Relaxed surfaces of RbHfON (R3m)

Miller indices refer to the conventional cell with roughly a = 3.3 Å, c = 19.4 Å. A slab's termination, or an adsorbate's site, needn't be the most stable one. Unless it was free, the lattice is the bulk crystal's, which may come from another functional.

A (0001) slab (4 Hf, 4 N, 4 O and 4 Rb atoms), relaxed in r2SCAN+rVV10 with the first 6 atoms held:
16
Lattice="3.2764 0 0 0 5.6748 0 0 0 29.0325" pbc="T T F"
O 0 0 12.404
O 1.638 2.837 12.404
Rb 0 1.892 14.516
Rb 1.638 4.729 14.516
N 1.638 0.946 16.782
N 0 3.783 16.782
Rb 0 0.089 8.2
N 1.638 4.755 10.201
N 0 1.863 10.25
Hf 0 3.762 11.122
Hf 1.638 0.956 11.23
Hf 0 5.666 17.727
Hf 1.638 2.858 17.778
O 1.638 4.748 18.937
O 0 1.861 18.987
Rb 1.638 0.885 20.816

A (10-14) slab (6 Hf, 6 N, 6 O and 6 Rb atoms), relaxed in r2SCAN+rVV10 with the first 8 atoms held:
24
Lattice="3.2764 0 0 0 7.5781 0 0 0 28.7393" pbc="T T F"
N 0 0.995 12.867
Hf 1.638 2.304 13.204
Rb 1.638 6.137 13.179
O 0 3.835 13.414
N 1.638 2.411 15.326
Rb 0 7.554 15.637
Hf 0 3.721 15.663
O 1.638 5.251 15.872
Rb 1.638 3.346 7.624
N 0 5.847 8.046
Hf 1.638 7.033 8.408
O 0 1.103 8.57
N 1.638 7.172 10.46
Rb 0 4.65 10.593
Hf 0 0.943 10.711
O 1.638 2.435 11.031
N 0 3.844 17.84
Rb 1.638 1.517 18.095
Hf 1.638 5.085 18.098
O 0 6.725 18.316
N 1.638 5.352 20.23
Hf 0 6.728 20.301
O 1.638 0.5 20.667
Rb 0 3.014 21.014

A (10-11) slab (6 Hf, 6 N, 6 O and 6 Rb atoms), relaxed in r2SCAN+rVV10 with the first 12 atoms held:
24
Lattice="3.2764 0 0 -1.6382 6.634 0 0 0 32.1156" pbc="T T F"
Hf 1.638 3.845 12.17
O 0 5.19 12.932
Rb 0 0.781 13.567
N 1.638 3.159 14.18
Hf 0 4.25 14.978
O 1.638 5.594 15.74
Rb 1.638 1.186 16.375
N 0 3.563 16.988
Hf 1.638 4.655 17.787
O 0 5.999 18.549
Rb 0 1.591 19.184
N 1.638 3.968 19.797
Rb 0 1.24 6.773
N 1.638 2.528 8.505
Hf 0 3.439 9.45
O 1.638 4.794 10.157
Rb 1.638 0.346 10.522
N 0 2.727 11.356
Hf 0 5.02 20.566
O 1.638 6.464 21.346
Rb 1.638 2.183 22.485
N 0 4.427 22.541
Hf 1.638 5.705 23.21
O 1.638 0.001 24.016

A (10-17) slab (14 Hf, 14 N, 14 O and 14 Rb atoms), relaxed in r2SCAN+rVV10 with the first 22 atoms held:
56
Lattice="6.5527 0 0 -1.6382 9.3246 0 0 0 29.8864" pbc="T T F"
O 1.638 1.85 12.78
O 4.915 1.85 12.78
Hf 0 0.319 12.982
Hf 3.276 0.319 12.982
N 0 8.291 13.002
N 3.276 8.291 13.002
Rb 1.638 6.024 13.944
Rb 4.915 6.024 13.944
O 0 3.865 14.778
O 3.276 3.865 14.778
N 0 0.981 15
N 3.276 0.981 15
Hf 1.638 2.333 14.98
Hf 4.915 2.333 14.98
Rb 0 8.039 15.942
Rb 3.276 8.039 15.942
O 1.638 5.88 16.776
O 4.915 5.88 16.776
N 1.638 2.996 16.998
N 4.915 2.996 16.998
Hf 0 4.348 16.978
Hf 3.276 4.348 16.978
Rb 4.917 8.684 7.567
O -0.039 7.119 8.861
O 3.317 7.119 8.86
Hf 1.638 5.581 9.146
N 0.015 4.294 9.152
N 3.262 4.299 9.163
Hf 4.915 5.531 9.205
Rb 1.661 1.897 9.546
Rb 4.887 1.863 9.573
O 1.638 9.174 10.834
O 4.914 9.171 10.772
Hf 0.005 7.665 10.958
Hf 3.273 7.661 10.959
N 1.638 6.287 11.069
N 4.915 6.273 11.113
Rb 0.009 3.923 11.923
Rb 3.268 3.929 11.931
Rb 3.286 0.852 17.846
Rb -0.01 0.856 17.853
O 0 7.925 18.686
O 3.276 7.901 18.741
N 0.001 5.001 19.049
N 3.275 5.004 19.015
Hf 1.642 6.278 18.979
Hf 4.91 6.275 18.98
Rb 1.66 2.907 20.252
Rb 4.898 2.876 20.257
O -0.011 0.561 20.63
O 3.288 0.557 20.622
Hf 0 8.514 20.573
Hf 3.276 8.426 20.654
N 1.604 7.157 20.918
N 4.948 7.157 20.917
Rb -0.004 5.534 22.431

A (11-23) slab (7 Hf, 7 N, 7 O and 7 Rb atoms), relaxed in r2SCAN+rVV10 with the first 10 atoms held:
28
Lattice="5.6748 0 0 -0.9458 6.7675 0 0 0 26.5148" pbc="T T F"
N 1.892 1.378 11.677
Hf 3.783 2.316 11.911
O 0 3.501 12.207
Rb 1.892 5.551 12.718
N 4.729 0.981 13.267
Hf 0.946 1.919 13.501
O 2.837 3.104 13.796
Rb 4.729 5.154 14.308
N 1.892 0.585 14.856
Hf 3.783 1.523 15.09
Rb -0.072 0.915 7.216
O 4.178 5.168 8.297
N 1.844 2.484 8.533
Hf 3.542 3.428 8.974
Rb 1.785 6.475 9.001
N 4.694 2.019 9.962
Hf 0.97 2.671 10.421
O 2.708 3.992 10.709
Rb 4.694 6.042 10.976
O 0 2.702 15.257
Rb 1.829 4.758 16.238
N 4.713 0.216 16.484
Hf 0.96 1.188 16.83
O 2.874 2.382 16.883
Hf 3.782 1.056 18.036
N 2.041 0.01 18.084
O -0.167 2.095 18.375
Rb 4.948 4.706 18.776

A (10-17) slab (7 Hf, 7 N, 7 O and 7 Rb atoms), relaxed in r2SCAN+rVV10 with the first 12 atoms held:
28
Lattice="3.2764 0 0 -1.6382 9.3246 0 0 0 28.9439" pbc="T T F"
Rb 0 4.01 11.946
O 1.638 1.85 12.78
Hf 0 0.319 12.982
N 0 8.291 13.002
Rb 1.638 6.024 13.944
O 0 3.865 14.778
N 0 0.981 15
Hf 1.638 2.333 14.98
Rb 0 8.039 15.942
O 1.638 5.88 16.776
N 1.638 2.996 16.998
Hf 0 4.348 16.978
Rb 1.638 8.873 7.826
O 0 7.128 8.749
N 0 4.289 9.144
Hf 1.638 5.53 9.14
Rb 1.638 1.992 9.817
O 1.638 9.127 10.688
N 1.638 6.278 11.044
Hf 0 7.648 11.002
Rb 0 0.904 18.001
O 0 7.909 18.716
N 0 4.97 18.986
Hf 1.638 6.265 19.015
Rb 1.638 3.038 20.609
O 0 0.54 20.688
Hf 0 8.418 20.662
N 1.638 7.128 20.887

A (1 0 -1 10) slab (7 Hf, 7 N, 7 O and 7 Rb atoms), relaxed in r2SCAN+rVV10 with the first 12 atoms held:
28
Lattice="3.2764 0 0 0 11.5139 0 0 0 26.3274" pbc="T T F"
O 0 7.185 11.186
Rb 0 11.498 11.608
Hf 1.638 5.712 11.65
N 0 4.384 11.905
O 1.638 9.516 12.804
Rb 1.638 2.315 13.226
Hf 0 8.043 13.269
N 1.638 6.715 13.523
O 0 0.333 14.423
Rb 0 4.646 14.845
Hf 1.638 10.373 14.887
N 0 9.045 15.141
Rb 0 5.098 7.397
O 0 2.59 8.052
Hf 1.638 1.073 8.563
N 0 11.351 8.756
O 1.638 4.819 9.561
Rb 1.638 8.962 9.663
Hf 0 3.36 10.083
N 1.638 2.035 10.389
O 1.638 2.682 16.009
Hf 0 1.121 16.453
Rb 1.638 7.239 16.701
N 1.638 11.4 16.788
O 0 4.852 17.625
Hf 1.638 3.469 17.851
N 0 2.196 18.301
Rb 0 11.14 19.238

A (2 1 -3 10) slab (11 Hf, 11 N, 11 O and 11 Rb atoms), relaxed in r2SCAN+rVV10 with the first 16 atoms held:
44
Lattice="7.5781 0 0 -1.4165 8.5519 0 0 0 25.7373" pbc="T T F"
Rb -0.024 3.134 11.021
Hf 3.721 3.127 11.046
N 2.411 4.793 11.194
O 5.251 4.635 11.718
Rb -0.024 6.272 11.963
Hf 3.721 6.265 11.988
N 2.411 7.931 12.136
O 5.251 7.773 12.659
Rb 1.392 0.858 12.905
Hf 5.137 0.851 12.93
N 3.828 2.517 13.078
O 6.668 2.36 13.601
Rb 1.392 3.996 13.847
Hf 5.137 3.989 13.872
N 3.828 5.655 14.02
O -0.91 5.498 14.543
Rb 6.031 2.199 7.669
O 3.779 0.826 8.03
N 1.084 3.842 8.32
Hf 2.554 2.405 8.408
Rb 6.134 5.522 8.462
O 3.92 3.748 8.926
Hf 2.168 5.408 9.266
N 0.922 6.976 9.484
O 3.751 6.87 9.764
Rb 5.987 8.505 9.915
Hf 2.245 8.443 9.967
N 2.368 1.701 10.262
O 5.249 1.521 10.813
Hf 5.028 7.173 14.745
Rb 1.526 7.122 14.838
N 5.26 0.275 15.014
O 0.572 0.018 15.417
Rb 2.934 1.799 15.908
Hf 6.627 1.785 15.892
N 5.29 3.449 15.964
O 0.495 3.4 16.248
Hf 6.698 4.889 16.432
N 5.23 6.514 16.808
Rb 2.932 4.828 17.223
Hf -1.013 7.887 17.285
O 0.453 6.399 17.38
N 6.894 0.952 17.734
Rb 3.183 8.183 18.179

A (2 1 -3 13) slab (12 Hf, 12 N, 12 O and 12 Rb atoms), relaxed in r2SCAN+rVV10 with the first 19 atoms held:
48
Lattice="8.2561 0 0 1.9503 8.4462 0 0 0 25.9906" pbc="T T F"
O 5.47 7.633 11.038
Rb 8.234 8.266 10.984
Hf 2.765 1.268 11.452
N 2.213 3.302 11.718
O 4.82 2.064 11.913
Rb 7.584 2.697 11.86
Hf 4.065 4.145 12.327
N 3.513 6.179 12.593
Rb 8.884 5.574 12.735
O 6.12 4.941 12.788
Hf 5.365 7.022 13.202
N 2.863 0.61 13.469
Rb 8.234 0.005 13.61
O 7.42 7.819 13.664
Hf 4.715 1.453 14.078
N 4.163 3.487 14.344
O 6.77 2.249 14.539
Rb 1.278 2.882 14.486
Hf 6.015 4.33 14.953
Rb 6.032 8.291 7.697
Hf 1.766 6.922 7.994
N 7.249 0.194 8.277
O 3.566 7.602 8.309
Rb 5.577 2.688 8.712
Hf 0.767 1.187 8.988
O 2.82 1.936 9.206
N 8.523 3.125 9.265
Hf 2.089 3.879 9.786
N 1.646 6.014 9.751
Rb 6.872 5.452 9.887
O 4.165 4.78 10.157
Hf 3.531 6.791 10.632
N 0.922 0.42 10.845
N 5.476 6.356 15.167
O 8.13 5.057 15.308
Rb 2.681 5.768 15.515
Hf 7.36 7.262 15.909
N 4.815 0.818 16.074
O 9.296 8.105 16.075
Hf 6.776 1.658 16.463
Rb 1.963 0.065 16.585
N 6.155 3.614 16.921
O 8.634 2.291 17.013
Hf 8.215 4.487 17.276
Rb 3.43 2.698 17.739
N 7.342 6.288 17.725
O 1.828 4.76 17.762
Rb 4.854 5.642 18.473

A (11-26) slab (7 Hf, 7 N, 7 O and 7 Rb atoms), relaxed in r2SCAN+rVV10 with the first 10 atoms held:
28
Lattice="5.6748 0 0 1.8916 7.3382 0 0 0 25.6719" pbc="T T F"
Rb 4.729 2.193 11.336
Hf 5.675 5.817 11.313
O 1.892 6.91 11.859
N 6.621 4.221 12.347
Rb 1.892 1.462 12.802
Hf 2.837 5.085 12.779
O 4.729 6.178 13.324
N 3.783 3.489 13.813
Hf 5.675 4.354 14.245
Rb 4.729 0.731 14.268
Rb 4.695 4.311 7.333
N 3.73 6.869 8.106
O 4.258 2.006 8.554
Hf 3.602 0.178 8.716
Rb 1.709 3.039 9.311
N 6.581 5.889 9.41
Hf 2.865 6.465 9.895
O 2.773 0.313 10.581
N 3.78 4.932 10.859
O 1.877 5.419 14.82
N 0.933 2.704 15.27
Hf 2.846 3.537 15.83
Rb 3.751 7.209 15.896
O 4.752 4.708 16.283
N 3.945 2.004 16.73
Hf 5.671 3.084 16.978
O 1.706 3.982 17.604
Rb 6.503 6.477 17.799

A (01-12) slab (6 Hf, 6 N, 6 O and 6 Rb atoms), relaxed in r2SCAN+rVV10 with the first 10 atoms held:
24
Lattice="3.2764 0 0 0 6.8333 0 0 0 31.956" pbc="T T F"
O 1.638 1.896 13.1
N 0 6.365 13.403
Hf 1.638 0.199 14.579
Rb 0 3.665 14.594
O 0 1.111 15.826
N 1.638 5.58 16.13
Rb 1.638 2.879 17.32
Hf 0 6.247 17.306
O 1.638 0.325 18.553
N 0 4.794 18.856
N 0 1.362 8.135
Rb 0 5.52 8.492
Hf 1.638 1.769 9.22
O 0 2.746 10.535
N 1.638 0.297 10.66
Rb 1.638 4.522 11.76
Hf 0 1.012 11.852
Hf 1.638 5.47 19.954
Rb 0 2.131 20.202
O 0 6.496 21.271
N 1.638 4.109 21.611
Hf 0 5.099 22.667
Rb 1.638 1.49 23.565
O 1.638 5.735 23.791
